Relaxed structures: I4/mmm In(001) on F-43m NiMnSb(100)

8 cells of In(001) on 5 of NiMnSb(100), with [1-10] along [031]; the film is strained by −0.8% and −0.8% in the plane and +2.2% along its normal. The learned potential PET-MAD placed the film on the substrate, for up to three pairs of terminations. DFT then relaxed up to 6 Å on each side of the interface, with the rest of the substrate held and the rest of the film rigid, and the same atoms of each slab alone.

The interface (In40Mn20Ni20Sb20), relaxed in r2SCAN+rVV10:
100
Lattice="4.1483 8.2965 0 -8.2965 4.1483 0 0 0 34.56" pbc="T T F"
Mn 0 0 6.584
Sb -2.074 2.074 6.584
Mn -4.148 4.148 6.584
Mn 0 4.148 6.584
Sb -6.222 6.222 6.584
Sb -2.074 6.222 6.584
Sb 2.074 6.222 6.584
Mn -4.148 8.296 6.584
Mn 0 8.296 6.584
Sb -2.074 10.371 6.584
Ni -4.148 2.074 8.05
Ni 0 2.074 8.05
Ni -4.148 6.222 8.05
Ni 0 6.222 8.05
Ni -4.148 10.371 8.05
Sb 0 0 9.517
Mn -2.074 2.074 9.517
Sb -4.148 4.148 9.517
Sb 0 4.148 9.517
Mn -6.222 6.222 9.517
Mn -2.074 6.222 9.517
Mn 2.074 6.222 9.517
Sb -4.148 8.296 9.517
Sb 0 8.296 9.517
Mn -2.074 10.371 9.517
Ni -6.222 4.148 10.984
Ni -2.074 4.148 10.984
Ni 2.074 4.148 10.984
Ni -2.074 8.296 10.984
Ni 2.074 8.296 10.984
Sb -2.076 2.077 12.449
Mn -4.149 4.146 12.439
Sb -6.229 6.227 12.441
Sb -2.064 6.221 12.44
Sb 2.075 6.223 12.448
Mn -4.147 8.304 12.442
Sb -2.074 10.373 12.443
Mn -0.001 0.01 12.451
Mn 0.001 4.155 12.475
Mn 0.001 8.294 12.464
Ni -0.01 2.095 13.923
Ni -4.143 6.224 13.888
Ni 0.011 6.222 13.927
Ni -4.145 10.384 13.912
Ni -0.004 10.362 13.913
Sb -4.195 4.155 15.343
Sb -4.092 8.292 15.348
Sb -0.035 0.016 15.375
Mn -2.09 2.083 15.412
Mn -6.224 6.231 15.361
Mn -2.065 6.237 15.362
Mn 2.087 6.222 15.403
Sb 0.018 8.304 15.416
Mn -2.078 10.38 15.392
Sb 0.002 4.157 15.459
Ni -2.157 4.185 16.786
Ni -6.124 8.265 16.782
Ni -6.271 4.214 16.865
Ni -2.04 8.275 16.884
Ni 2.049 8.296 16.939
In 1.711 6.017 18.327
In -1.575 6.119 18.302
In -6.739 6.39 18.346
In -1.934 10.394 18.303
In -1.792 2.249 18.368
In -4.186 4.511 18.467
In -4.238 12.141 18.515
In -4.115 8.157 18.553
In 0.156 8.471 18.841
In -1.217 4.233 20.697
In -4.148 2.65 20.865
In -0.153 1.266 21.048
In -5.214 6.218 20.985
In -2.056 7.359 21.045
In -3.331 10.46 20.997
In 1.824 5.393 21.136
In -2.219 2.172 23.247
In 0.892 3.209 23.247
In -6.367 4.247 23.247
In -3.256 5.284 23.247
In -0.145 6.321 23.247
In 2.966 7.358 23.247
In -4.293 8.395 23.247
In -1.182 9.432 23.247
In -0.144 1.128 25.617
In -4.292 3.202 25.617
In -1.181 4.239 25.617
In 1.93 5.276 25.617
In -5.329 6.313 25.617
In -2.218 7.35 25.617
In 0.893 8.387 25.617
In -3.255 10.461 25.617
In -2.218 2.171 28.005
In 0.893 3.208 28.005
In -6.366 4.245 28.005
In -3.255 5.282 28.005
In -0.144 6.319 28.005
In 2.967 7.356 28.005
In -4.292 8.393 28.005
In -1.181 9.43 28.005

The strained slab of I4/mmm In(001) alone (In40), relaxed in r2SCAN+rVV10:
40
Lattice="4.1483 8.2965 0 -8.2965 4.1483 0 0 0 23.04" pbc="T T F"
In -2.306 2.171 6.762
In 0.805 3.209 6.762
In -6.454 4.246 6.762
In -3.343 5.283 6.762
In -0.232 6.32 6.762
In 2.879 7.357 6.762
In -4.38 8.394 6.762
In -1.269 9.431 6.762
In -0.232 1.131 9.15
In -4.38 3.205 9.15
In -1.269 4.242 9.15
In 1.842 5.279 9.15
In -5.417 6.317 9.15
In -2.306 7.354 9.15
In 0.805 8.391 9.15
In -3.343 10.465 9.15
In -2.306 2.171 11.52
In 0.805 3.208 11.52
In -6.454 4.245 11.52
In -3.343 5.282 11.52
In -0.232 6.319 11.52
In 2.879 7.356 11.52
In -4.38 8.393 11.52
In -1.269 9.43 11.52
In -0.231 1.127 13.89
In -4.379 3.201 13.89
In -1.268 4.238 13.89
In 1.843 5.275 13.89
In -5.416 6.312 13.89
In -2.305 7.349 13.89
In 0.806 8.386 13.89
In -3.342 10.46 13.89
In -2.305 2.169 16.278
In 0.806 3.206 16.278
In -6.453 4.243 16.278
In -3.342 5.28 16.278
In -0.231 6.318 16.278
In 2.881 7.355 16.278
In -4.379 8.392 16.278
In -1.268 9.429 16.278

The interface (In40Mn20Ni20Sb20), relaxed in r2SCAN+rVV10:
100
Lattice="4.1483 8.2965 0 -8.2965 4.1483 0 0 0 35.84" pbc="T T F"
Ni -4.148 2.074 6.702
Ni 0 2.074 6.702
Ni -4.148 6.222 6.702
Ni 0 6.222 6.702
Ni -4.148 10.371 6.702
Sb 0 0 8.169
Mn -2.074 2.074 8.169
Sb -4.148 4.148 8.169
Sb 0 4.148 8.169
Mn -6.222 6.222 8.169
Mn -2.074 6.222 8.169
Mn 2.074 6.222 8.169
Sb -4.148 8.296 8.169
Sb 0 8.296 8.169
Mn -2.074 10.371 8.169
Ni -6.222 4.148 9.636
Ni -2.074 4.148 9.636
Ni 2.074 4.148 9.636
Ni -2.074 8.296 9.636
Ni 2.074 8.296 9.636
Mn 0 0 11.102
Sb -2.074 2.074 11.102
Mn -4.148 4.148 11.102
Mn 0 4.148 11.102
Sb -6.222 6.222 11.102
Sb -2.074 6.222 11.102
Sb 2.074 6.222 11.102
Mn -4.148 8.296 11.102
Mn 0 8.296 11.102
Sb -2.074 10.371 11.102
Ni 0.001 2.077 12.566
Ni -4.147 6.224 12.569
Ni 0 6.223 12.568
Ni -4.151 10.37 12.569
Ni -0.002 10.368 12.566
Mn -2.075 2.075 14.024
Sb -4.146 4.147 14.038
Sb 0.001 4.15 14.044
Mn -6.221 6.224 14.028
Mn -2.072 6.224 14.038
Mn 2.07 6.222 14.039
Sb -4.15 8.297 14.049
Sb -0.003 8.295 14.045
Sb 4.142 8.298 14.039
Mn -2.077 10.369 14.029
Ni -6.225 4.149 15.487
Ni -2.072 4.146 15.507
Ni -6.22 8.291 15.51
Ni -2.079 8.302 15.511
Ni 2.069 8.3 15.51
Sb -2.071 2.077 16.941
Mn -4.156 4.17 16.971
Mn 0.004 4.194 17.004
Sb -6.211 6.212 16.96
Sb -2.102 6.218 16.978
Sb 2.097 6.225 16.978
Mn -0.007 8.256 17.008
Sb -2.093 10.383 16.96
Mn -4.144 12.422 16.981
Mn -4.149 8.297 17.058
In -4.083 2.11 19.284
In -0.061 2.109 19.296
In -4.417 5.189 19.614
In -2.474 8.254 19.592
In -5.767 8.382 19.59
In -0.981 5.064 19.693
In 1.064 7.482 19.681
In -3.821 11.486 19.652
In -2.521 3.566 21.924
In -6.685 5.635 21.879
In -1.531 10.953 21.901
In 2.599 8.892 21.96
In -3.61 6.708 22.106
In -4.598 9.887 22.103
In 0.684 4.608 22.187
In -0.592 7.814 22.192
In -0.473 2.596 24.405
In -4.621 4.67 24.405
In -1.51 5.707 24.405
In 1.601 6.744 24.405
In -5.659 7.781 24.405
In -2.547 8.818 24.405
In 0.564 9.855 24.405
In -3.585 11.929 24.405
In -2.547 3.625 26.776
In 0.565 4.662 26.776
In -6.695 5.699 26.776
In -3.584 6.737 26.776
In -0.472 7.774 26.776
In 2.639 8.811 26.776
In -4.621 9.848 26.776
In -1.51 10.885 26.776
In -0.472 2.594 29.164
In -4.62 4.668 29.164
In -1.509 5.705 29.164
In 1.602 6.742 29.164
In -5.657 7.779 29.164
In -2.546 8.816 29.164
In 0.565 9.853 29.164
In -3.583 11.928 29.164
